Relaxed surfaces of Y2O2Sb (I4/mmm)

Miller indices refer to the conventional cell with roughly a = 3.8 Å, c = 13.2 Å. A slab's termination, or an adsorbate's site, needn't be the most stable one. Unless it was free, the lattice is the bulk crystal's, which may come from another functional.

A (101) slab (16 O, 8 Sb and 16 Y atoms), relaxed in r2SCAN:
40
Lattice="7.1804 0 0 2.0551 7.4029 0 0 0 30.0617" pbc="T T F"
Sb 7.017 0.008 8.333
O 3.606 1.008 8.491
O 4.798 4.631 8.453
Y 6.13 6.317 8.816
Y 5.113 2.524 8.873
Y 2.135 1.369 10.085
Y 3.242 5.107 10.054
O 3.651 2.971 10.386
O 4.756 6.651 10.432
Sb 7.289 3.929 11.121
Sb 6.239 0.249 11.159
O 3.656 4.968 12.25
O 2.636 1.254 12.261
Y 4.156 2.837 12.581
Y 5.204 6.519 12.612
Y 1.055 1.705 13.771
Y 2.077 5.398 13.772
O 2.586 3.269 14.105
O 3.613 6.968 14.106
Sb 5.159 0.57 14.954
Sb 6.12 4.272 15.108
O 1.512 1.573 15.957
O 2.54 5.277 15.956
Y 3.043 3.138 16.29
Y 4.076 6.847 16.29
Y 8.13 5.726 17.45
Y 7.122 2.006 17.481
O 1.462 3.588 17.801
O 2.497 7.277 17.812
Sb 3.989 0.914 18.941
Sb 5.039 4.594 18.902
O 8.577 5.594 19.63
O 7.628 1.872 19.676
Y 1.963 3.474 19.977
Y 2.911 7.138 20.008
Y 6.165 2.318 21.189
Y 7.204 5.929 21.245
O 6.481 0.212 21.609
O 7.672 3.834 21.57
Sb 4.262 4.835 21.729

A (101) slab (8 O, 4 Sb and 8 Y atoms), relaxed in r2SCAN with the first 7 atoms held:
20
Lattice="3.8414 0 0 -1.9207 6.9188 0 0 0 29.1391" pbc="T T F"
O 1.921 2.126 12.263
Y 0 3.195 12.572
Y 1.921 0.525 13.8
O 0 1.593 14.108
Sb 1.921 4.786 15.031
O 1.921 1.06 15.953
Y 0 2.128 16.262
O 1.921 2.966 8.387
Sb 1.921 6.502 8.481
Y 0 3.92 8.651
Y 1.921 1.576 10.095
O 0 2.682 10.407
Sb 1.921 5.805 11.274
Y 0 6.285 17.367
O 0 0.422 17.764
Sb 1.921 3.466 19.233
O 0 6.779 19.594
Y 0 0.915 19.884
Y 0 5.299 21.072
O 1.921 6.257 21.553

A (103) slab (10 O, 5 Sb and 10 Y atoms), relaxed in r2SCAN:
25
Lattice="3.8414 0 0 -1.9207 8.7967 0 0 0 28.3616" pbc="T T F"
O 1.921 2.448 7.59
Y 0 3.274 8.282
Y 1.921 0.363 8.425
Sb 1.921 6.174 8.39
O 0 1.213 9.069
O 0 8.76 10.548
Y 0 6.629 11.231
Y 0 0.79 11.292
Sb 1.921 3.561 11.459
O 1.921 7.491 11.972
O 0 6.249 13.424
Y 1.921 7.104 14.148
Sb 1.921 1.248 14.181
Y 0 4.189 14.213
O 1.921 5.043 14.938
O 0 3.802 16.389
Sb 0 7.732 16.903
Y 0 1.707 17.07
Y 1.921 4.664 17.131
O 1.921 2.533 17.814
O 0 1.283 19.292
Y 1.921 2.133 19.937
Sb 0 5.119 19.972
Y 1.921 8.018 20.079
O 1.921 0.048 20.771

A (102) slab (28 O, 14 Sb and 28 Y atoms), relaxed in r2SCAN with the first 24 atoms held:
70
Lattice="7.6828 0 0 0 15.3541 0 0 0 26.9407" pbc="T T F"
Y 0 1.918 11.532
Y 3.841 1.918 11.532
Y 1.921 14.386 12.082
Y 5.762 14.386 12.082
O 0 7.671 12.639
O 3.841 7.671 12.639
Sb 0 11.51 12.639
Sb 3.841 11.51 12.639
O 0 15.348 12.639
O 3.841 15.348 12.639
Y 1.921 8.634 13.195
Y 5.762 8.634 13.195
Y 0 5.747 13.745
Y 3.841 5.747 13.745
Sb 1.921 2.872 14.302
Sb 5.762 2.872 14.302
O 1.921 6.71 14.302
O 5.762 6.71 14.302
O 1.921 14.387 14.302
O 5.762 14.387 14.302
Y 0 15.35 14.858
Y 3.841 15.35 14.858
Y 1.921 12.463 15.408
Y 5.762 12.463 15.408
O 1.924 2.621 7.528
O 5.76 2.815 7.54
Y 0.049 3.59 8.121
Y 3.793 3.602 8.117
Sb 1.916 6.215 8.28
Y 1.932 0.797 8.818
Y 5.752 0.87 8.813
Sb 3.894 13.462 9.171
O 0.005 1.789 9.273
O 3.838 1.813 9.285
O 3.844 9.721 9.265
O 7.679 9.727 9.273
Sb 7.645 13.408 9.271
Y 1.926 10.632 9.778
Y 5.754 10.628 9.819
Y 0.03 7.827 10.376
Y 3.81 7.822 10.378
Sb 1.916 4.793 10.836
Sb 5.769 4.84 10.768
O 5.76 8.702 10.937
O 1.921 0.97 10.983
O 5.763 0.981 10.98
O 1.921 8.763 10.988
O 3.841 5.618 15.953
O 0.002 5.679 16.003
O 0 13.4 15.961
O 3.841 13.412 15.957
Sb 3.846 9.589 16.105
Sb 7.676 9.541 16.173
Y 1.952 6.559 16.562
Y 5.732 6.554 16.564
Y 0.008 3.754 17.122
Y 3.836 3.75 17.163
Sb 5.8 0.973 17.67
O 1.918 4.661 17.676
O 5.766 4.654 17.668
O 1.925 12.569 17.656
O 5.757 12.593 17.668
Sb 1.868 0.919 17.77
Y 0.01 13.511 18.127
Y 3.83 13.585 18.123
Sb 3.846 8.166 18.66
Y 1.969 10.779 18.824
Y 5.714 10.792 18.82
O 0.002 11.566 19.401
O 3.838 11.76 19.413

A (105) slab (24 O, 12 Sb and 24 Y atoms), relaxed in r2SCAN:
60
Lattice="7.6828 0 0 -1.9207 11.6794 0 0 0 28.4171" pbc="T T F"
Sb -0.002 0.2 7.905
O 1.89 4.946 7.961
O 5.788 4.948 7.961
Y 1.78 2.8 8.47
Y 5.899 2.798 8.472
Y 3.84 5.506 8.829
Y -0.004 5.68 8.839
O 3.84 3.284 9.107
O -0.003 3.595 9.406
Sb 1.961 7.949 10.072
Sb 5.73 7.998 10.051
O 1.9 1.979 10.497
O 5.779 1.975 10.498
Y -0.131 11.438 10.597
Y 3.968 11.429 10.604
O 3.84 0.272 11.298
Y 3.841 2.552 11.324
Y -0.003 2.637 11.441
O -0.001 0.418 11.646
Sb 1.976 5.571 11.8
Sb 5.712 5.573 11.795
O -0.026 10.45 12.576
O 3.866 10.45 12.588
Y -0.011 8.229 12.747
Y 3.852 8.22 12.781
Y 1.919 11.073 13.426
Y 5.762 11.071 13.6
O 1.917 8.883 13.671
O 5.766 8.88 13.722
Sb 2.01 2.221 14.197
Sb 5.673 2.186 14.22
O -0.003 7.206 14.695
O 3.845 7.203 14.746
Y 0 5.015 14.818
Y 3.843 5.013 14.991
Y 1.91 7.867 15.636
Y 5.773 7.857 15.67
O 1.896 5.636 15.829
O 5.788 5.636 15.841
Sb 0.05 10.513 16.622
Sb 3.786 10.516 16.617
O 0.001 3.989 16.771
Y 0.003 1.77 16.976
Y 3.842 1.854 17.093
O 3.843 4.135 17.119
Y 5.893 4.648 17.82
Y 1.794 4.658 17.813
O 1.903 2.432 17.919
O 5.782 2.428 17.92
Sb 3.801 8.137 18.346
Sb 0.032 8.089 18.366
O 0.003 0.812 19.012
O 3.843 1.123 19.31
Y 5.766 10.406 19.578
Y 1.922 10.58 19.588
Y 1.784 1.609 19.945
Y 5.903 1.607 19.947
Sb 0.002 4.207 20.512
O -0.025 11.139 20.456
O 3.872 11.14 20.456
